Relaxed structures from a DFT study of gaseous CF3CH2OH; name: 2,2,2-trifluoroethanol

They can include metastable forms and fragments. An ion may have rearranged or come apart. Learned potentials proposed many of the starting structures.

The neutral form of the molecule with SMILES OCC(F)(F)F (2 C, 3 F, 3 H and 1 O atoms, singlet), relaxed in ωB97X-D3(BJ):
9
pbc="F F F"
O 1.575 0.377 -0.086
C 0.427 -0.335 -0.467
C -0.826 0.21 0.199
F -1.899 -0.525 -0.144
F -1.076 1.482 -0.134
F -0.713 0.163 1.544
H 1.716 0.254 0.858
H 0.486 -1.402 -0.224
H 0.31 -0.224 -1.546

The cation of the molecule with SMILES OCC(F)(F)F (2 C, 3 F, 3 H and 1 O atoms, charge +1, doublet), relaxed in ωB97X-D3(BJ):
9
pbc="F F F"
O 1.555 0.402 -0.076
C 0.604 -0.383 -0.498
C -1.052 0.293 0.273
F -1.929 -0.528 -0.195
F -1.145 1.498 -0.17
F -0.859 0.204 1.548
H 1.988 0.098 0.742
H 0.531 -1.395 -0.093
H 0.307 -0.189 -1.53

The anion of the molecule with SMILES OCC(F)(F)F (2 C, 3 F, 3 H and 1 O atoms, charge -1, doublet), relaxed in ωB97X-D3(BJ):
9
pbc="F F F"
O 0.685 0.912 0.532
C 0.103 0.048 -0.35
C -1.358 -0.234 -0.06
F -1.936 -1.097 -0.937
F -2.161 0.839 0.041
F 2.435 -0.326 1.516
H 1.53 0.355 1.036
H 0.6 -0.935 -0.385
H 0.101 0.44 -1.395

The neutral form of the molecule with SMILES OC[C](F)F (2 C, 2 F, 3 H and 1 O atoms, doublet), relaxed in ωB97X-D3(BJ):
8
pbc="F F F"
O 1.31 -0.053 -0.533
C 0.37 0.103 0.518
C -1.043 0.184 0.019
F -1.357 1.259 -0.698
F -1.472 -0.918 -0.612
H 1.153 -0.9 -0.961
H 0.43 -0.715 1.244
H 0.61 1.039 1.023

The cation of the molecule with SMILES OC[C](F)F (2 C, 2 F, 3 H and 1 O atoms, charge +1, singlet), relaxed in ωB97X-D3(BJ):
8
pbc="F F F"
O 0.978 -0.771 -0.675
C 0.371 0.037 0.259
C -1.028 0.255 -0.15
F -1.802 0.957 0.538
F -1.519 -0.232 -1.182
H 1.901 -0.931 -0.444
H 0.305 -0.372 1.286
H 0.793 1.056 0.368

The anion of the molecule with SMILES OC[C](F)F (2 C, 2 F, 3 H and 1 O atoms, charge -1, singlet), relaxed in ωB97X-D3(BJ):
8
pbc="F F F"
O 0.827 -0.773 1.153
C 0.011 0.224 0.521
C -0.368 -0.266 -0.869
F 0.674 0.239 -1.732
F -1.472 0.579 -1.254
H 0.66 -1.539 0.581
H -0.913 0.371 1.096
H 0.582 1.166 0.505

The neutral form of the molecule with SMILES O[CH]C(F)(F)F (2 C, 3 F, 2 H and 1 O atoms, doublet), relaxed in ωB97X-D3(BJ):
8
pbc="F F F"
O 1.566 -0.127 0.597
C 0.444 -0.684 0.099
C -0.699 0.198 -0.243
F -0.856 1.159 0.701
F -1.84 -0.497 -0.335
F -0.546 0.857 -1.419
H 1.353 0.712 1.026
H 0.578 -1.619 -0.426

The cation of the molecule with SMILES O[CH]C(F)(F)F (2 C, 3 F, 2 H and 1 O atoms, charge +1, singlet), relaxed in ωB97X-D3(BJ):
8
pbc="F F F"
O 1.388 -0.474 0.698
C 0.504 -0.603 -0.162
C -0.703 0.363 -0.235
F -0.568 1.269 0.73
F -1.795 -0.35 -0.056
F -0.686 0.936 -1.419
H 1.25 0.287 1.314
H 0.61 -1.43 -0.87

The anion of the molecule with SMILES O[CH]C(F)(F)F (2 C, 3 F, 2 H and 1 O atoms, charge -1, singlet), relaxed in ωB97X-D3(BJ):
8
pbc="F F F"
O 1.286 0.068 -0.312
C 0.16 -0.493 -0.645
C -1.051 -0.385 -0.086
F 1.597 1.685 1.427
F -1.398 0.352 0.984
F -2.157 -1.041 -0.547
H 1.405 0.982 0.692
H 0.159 -1.169 -1.512
